Relaxed structures: Fm-3m NaF(100) on I4/mmm Ba2ZnN2(001)

8 cells of NaF(100) on 5 of Ba2ZnN2(001), with [010] along [2-10]; the film is strained by +2.0% and +2.0% in the plane and −0.5% along its normal. The learned potential PET-MAD placed the film on the substrate, for up to three pairs of terminations. DFT then relaxed up to 6 Å on each side of the interface, with the rest of the substrate held and the rest of the film rigid, and the same atoms of each slab alone.

The interface (40 Ba, 64 F, 40 N, 64 Na and 20 Zn atoms), relaxed in r2SCAN+rVV10:
228
Lattice="4.1458 8.2916 0 -8.2916 4.1458 0 0 0 56" pbc="T T F"
Ba -8.281 4.144 6.865
Ba -4.135 4.144 6.865
Ba 0.011 4.144 6.865
Ba -4.135 8.29 6.865
Ba 0.011 8.29 6.865
N -2.063 2.071 7.252
N -6.208 6.216 7.252
N -2.063 6.216 7.252
N 2.083 6.216 7.252
N -2.063 10.362 7.252
Zn -2.07 2.073 9.058
Zn -6.216 6.219 9.058
Zn -2.07 6.219 9.058
Zn 2.076 6.219 9.058
Zn -2.07 10.364 9.058
N -2.077 2.079 10.875
N -6.223 6.224 10.875
N -2.077 6.224 10.875
N 2.069 6.224 10.875
N -2.077 10.37 10.875
Ba -4.148 4.145 11.016
Ba -0.003 4.145 11.016
Ba -4.149 8.291 11.016
Ba -0.003 8.291 11.016
Ba 4.143 8.291 11.016
Ba -2.073 2.073 13.45
Ba -6.219 6.219 13.45
Ba -2.073 6.219 13.45
Ba 2.073 6.219 13.45
Ba -2.073 10.364 13.45
N 0 0 13.631
N -4.146 4.146 13.631
N 0 4.146 13.631
N -4.146 8.291 13.631
N 0 8.291 13.631
Zn 0 0 15.456
Zn -4.146 4.146 15.456
Zn 0 4.146 15.456
Zn -4.146 8.291 15.456
Zn 0 8.291 15.456
N 0 0 17.28
N -4.146 4.146 17.28
N 0 4.146 17.28
N -4.146 8.291 17.28
N 0 8.291 17.28
Ba -2.073 2.073 17.461
Ba -6.219 6.219 17.461
Ba -2.073 6.219 17.461
Ba 2.073 6.219 17.461
Ba -2.073 10.364 17.461
Ba 0 0 19.907
Ba -4.146 4.146 19.907
Ba 0 4.146 19.907
Ba -4.146 8.292 19.907
Ba 0 8.292 19.907
N -2.073 2.073 20.088
N -6.219 6.219 20.088
N -2.073 6.219 20.088
N 2.073 6.219 20.088
N -2.073 10.364 20.088
Zn -2.073 2.073 21.913
Zn -6.219 6.219 21.913
Zn -2.073 6.219 21.913
Zn 2.073 6.219 21.913
Zn -2.073 10.364 21.913
N -2.073 2.073 23.737
N -6.219 6.219 23.737
N -2.073 6.219 23.737
N 2.073 6.219 23.737
N -2.073 10.364 23.737
Ba 0 0 23.919
Ba -4.146 4.146 23.919
Ba 0 4.146 23.919
Ba -4.146 8.291 23.919
Ba 0 8.291 23.919
Ba -2.076 10.386 26.337
Ba -2.064 2.103 26.361
Ba -6.226 6.242 26.37
Ba -2.069 6.229 26.357
Ba 2.068 6.237 26.368
N -0.005 4.111 26.489
N -4.13 4.146 26.562
N -4.147 8.289 26.557
N 0.003 8.27 26.565
N -4.145 12.433 26.555
Zn 0.012 4.237 28.307
Zn -0.044 0.084 28.374
Zn -4.166 4.254 28.379
Zn -4.128 8.336 28.375
Zn 0.016 8.411 28.376
N 0.051 4.495 30.091
N -0.032 0.149 30.192
N -4.27 4.335 30.195
N -4.073 8.474 30.188
N -0.042 8.629 30.185
Ba -2.111 10.516 30.208
Ba -2.227 2.211 30.448
Ba 2.176 6.225 30.416
Ba -1.948 6.459 30.387
Ba -6.242 6.224 30.473
Na -3.527 8.449 32.723
Na -0.173 9.21 32.804
Na -4.221 11.805 32.802
Na -5.098 4.212 32.89
F -2.211 10.503 32.875
F -1.386 7.201 33.015
F -5.518 9.631 33.037
F -3.098 3.025 33.072
F -7.223 5.49 33.092
F -4.383 6.363 33.081
F 1.949 8.43 33.082
Na -1.021 2.177 33.336
Na -2.306 5.138 33.267
Na 0.695 6.343 33.253
Na -6.421 7.577 33.311
F -0.216 4.274 33.38
Na -2.24 10.48 35.225
F -5.287 4.235 35.293
Na -1.305 7.392 35.35
F -3.333 8.451 35.288
F -0.198 9.391 35.285
F -4.27 11.587 35.29
Na -3.283 3.134 35.382
Na -7.323 5.3 35.39
F -2.292 5.276 35.449
Na -4.329 6.365 35.36
F 0.824 6.376 35.44
Na 1.909 8.412 35.36
Na -5.331 9.556 35.359
F -1.162 2.168 35.489
Na -0.187 4.286 35.547
F -6.373 7.438 35.474
Na -5.337 4.257 37.629
F -1.238 7.386 37.647
Na -3.296 8.437 37.623
Na -0.188 9.438 37.624
F -2.242 10.492 37.604
Na -4.299 11.543 37.627
Na -1.198 2.182 37.701
F -3.285 3.208 37.658
F -0.178 4.28 37.729
F -7.395 5.306 37.663
Na -2.27 5.306 37.685
F -4.323 6.35 37.654
Na 0.855 6.367 37.681
Na -6.375 7.4 37.694
F 1.901 8.417 37.654
F -5.35 9.489 37.651
F -1.212 2.201 39.936
Na -3.284 3.237 39.936
F -5.357 4.274 39.936
Na -0.175 4.274 39.936
Na -7.43 5.31 39.936
F -2.248 5.31 39.936
Na -4.321 6.347 39.936
F 0.861 6.347 39.936
F -6.394 7.383 39.936
Na -1.212 7.383 39.936
F -3.284 8.42 39.936
Na 1.898 8.42 39.936
Na -5.357 9.456 39.936
F -0.175 9.456 39.936
Na -2.248 10.493 39.936
F -4.321 11.529 39.936
Na -1.212 2.201 42.198
F -3.284 3.237 42.198
Na -5.357 4.274 42.198
F -0.175 4.274 42.198
F -7.43 5.31 42.198
Na -2.248 5.31 42.198
F -4.321 6.347 42.198
Na 0.861 6.347 42.198
Na -6.394 7.383 42.198
F -1.212 7.383 42.198
Na -3.284 8.42 42.198
F 1.898 8.42 42.198
F -5.357 9.456 42.198
Na -0.175 9.456 42.198
F -2.248 10.493 42.198
Na -4.321 11.529 42.198
F -1.212 2.201 44.461
Na -3.284 3.237 44.461
F -5.357 4.274 44.461
Na -0.175 4.274 44.461
Na -7.43 5.31 44.461
F -2.248 5.31 44.461
Na -4.321 6.347 44.461
F 0.861 6.347 44.461
F -6.394 7.383 44.461
Na -1.212 7.383 44.461
F -3.284 8.42 44.461
Na 1.898 8.42 44.461
Na -5.357 9.456 44.461
F -0.175 9.456 44.461
Na -2.248 10.493 44.461
F -4.321 11.529 44.461
Na -1.205 2.205 46.74
F -3.278 3.242 46.736
Na -5.351 4.278 46.74
F -0.169 4.278 46.736
F -7.424 5.315 46.736
Na -2.242 5.314 46.74
F -4.315 6.351 46.736
Na 0.868 6.351 46.74
Na -6.387 7.387 46.74
F -1.205 7.388 46.736
Na -3.278 8.423 46.74
F 1.904 8.424 46.736
F -5.351 9.46 46.736
Na -0.169 9.46 46.74
F -2.242 10.497 46.736
Na -4.315 11.533 46.74
F -1.21 2.201 49.034
Na -3.284 3.236 49.001
F -5.356 4.274 49.034
Na -0.174 4.273 49.001
Na -7.429 5.309 49.001
F -2.247 5.311 49.034
Na -4.32 6.346 49.001
F 0.863 6.347 49.034
F -6.392 7.383 49.034
Na -1.211 7.382 49.001
F -3.283 8.42 49.034
Na 1.898 8.418 49.001
Na -5.357 9.455 49.001
F -0.174 9.456 49.034
Na -2.247 10.491 49.001
F -4.319 11.529 49.034

The strained slab of Fm-3m NaF(100) alone (64 F and 64 Na atoms), relaxed in r2SCAN+rVV10:
128
Lattice="4.1458 8.2916 0 -8.2916 4.1458 0 0 0 30.24" pbc="T T F"
F -3.283 3.243 7.148
F -0.175 4.279 7.148
F -7.431 5.315 7.146
F -4.32 6.352 7.146
F -1.211 7.389 7.146
F 1.898 8.425 7.146
F -5.357 9.46 7.145
F -2.247 10.497 7.145
Na -1.212 2.204 7.183
Na -5.357 4.279 7.176
Na -2.247 5.315 7.178
Na 0.862 6.351 7.176
Na -6.394 7.386 7.178
Na -3.283 8.422 7.178
Na -0.175 9.458 7.181
Na -4.322 11.532 7.178
F -1.214 2.205 9.447
Na -3.286 3.241 9.442
F -5.358 4.279 9.446
Na -0.177 4.278 9.442
Na -7.434 5.312 9.442
F -2.248 5.319 9.448
Na -4.325 6.351 9.441
F 0.862 6.355 9.446
F -6.397 7.388 9.446
Na -1.215 7.387 9.442
F -3.286 8.427 9.447
Na 1.897 8.425 9.442
Na -5.359 9.46 9.441
F -0.177 9.462 9.449
Na -2.247 10.495 9.442
F -4.321 11.534 9.446
Na -1.211 2.21 11.721
F -3.282 3.246 11.722
Na -5.356 4.279 11.723
F -0.174 4.283 11.72
F -7.429 5.32 11.721
Na -2.248 5.319 11.723
F -4.321 6.356 11.72
Na 0.862 6.351 11.723
Na -6.391 7.389 11.723
F -1.211 7.393 11.723
Na -3.285 8.43 11.723
F 1.901 8.427 11.722
F -5.356 9.462 11.721
Na -0.172 9.463 11.722
F -2.247 10.502 11.722
Na -4.321 11.535 11.723
F -1.211 2.206 13.997
Na -3.284 3.242 13.997
F -5.356 4.279 13.997
Na -0.174 4.279 13.997
Na -7.429 5.315 13.997
F -2.247 5.315 13.997
Na -4.32 6.351 13.997
F 0.862 6.352 13.997
F -6.393 7.388 13.997
Na -1.211 7.388 13.997
F -3.284 8.424 13.997
Na 1.899 8.424 13.997
Na -5.356 9.461 13.997
F -0.174 9.461 13.997
Na -2.247 10.497 13.997
F -4.32 11.534 13.997
Na -1.211 2.206 16.26
F -3.284 3.242 16.26
Na -5.356 4.279 16.26
F -0.174 4.279 16.26
F -7.429 5.315 16.26
Na -2.247 5.315 16.26
F -4.32 6.351 16.26
Na 0.862 6.352 16.26
Na -6.393 7.388 16.26
F -1.211 7.388 16.26
Na -3.284 8.424 16.26
F 1.899 8.424 16.26
F -5.356 9.461 16.26
Na -0.174 9.461 16.26
F -2.247 10.497 16.26
Na -4.32 11.534 16.26
F -1.211 2.206 18.522
Na -3.284 3.242 18.522
F -5.356 4.279 18.522
Na -0.174 4.279 18.522
Na -7.429 5.315 18.522
F -2.247 5.315 18.522
Na -4.32 6.351 18.522
F 0.862 6.352 18.522
F -6.393 7.388 18.522
Na -1.211 7.388 18.522
F -3.284 8.424 18.522
Na 1.899 8.424 18.522
Na -5.356 9.461 18.522
F -0.174 9.461 18.522
Na -2.247 10.497 18.522
F -4.32 11.534 18.522
Na -1.204 2.209 20.801
F -3.277 3.246 20.797
Na -5.35 4.282 20.801
F -0.168 4.283 20.797
F -7.423 5.319 20.797
Na -2.241 5.319 20.801
F -4.314 6.356 20.797
Na 0.869 6.355 20.801
Na -6.386 7.392 20.801
F -1.204 7.392 20.797
Na -3.277 8.428 20.801
F 1.905 8.429 20.797
F -5.35 9.465 20.797
Na -0.168 9.464 20.801
F -2.241 10.502 20.797
Na -4.314 11.537 20.801
F -1.209 2.206 23.095
Na -3.283 3.241 23.062
F -5.355 4.279 23.095
Na -0.174 4.277 23.062
Na -7.429 5.314 23.062
F -2.246 5.315 23.095
Na -4.319 6.35 23.062
F 0.864 6.352 23.095
F -6.391 7.388 23.095
Na -1.21 7.387 23.062
F -3.282 8.425 23.095
Na 1.899 8.423 23.062
Na -5.356 9.46 23.062
F -0.173 9.461 23.095
Na -2.246 10.496 23.062
F -4.319 11.534 23.095
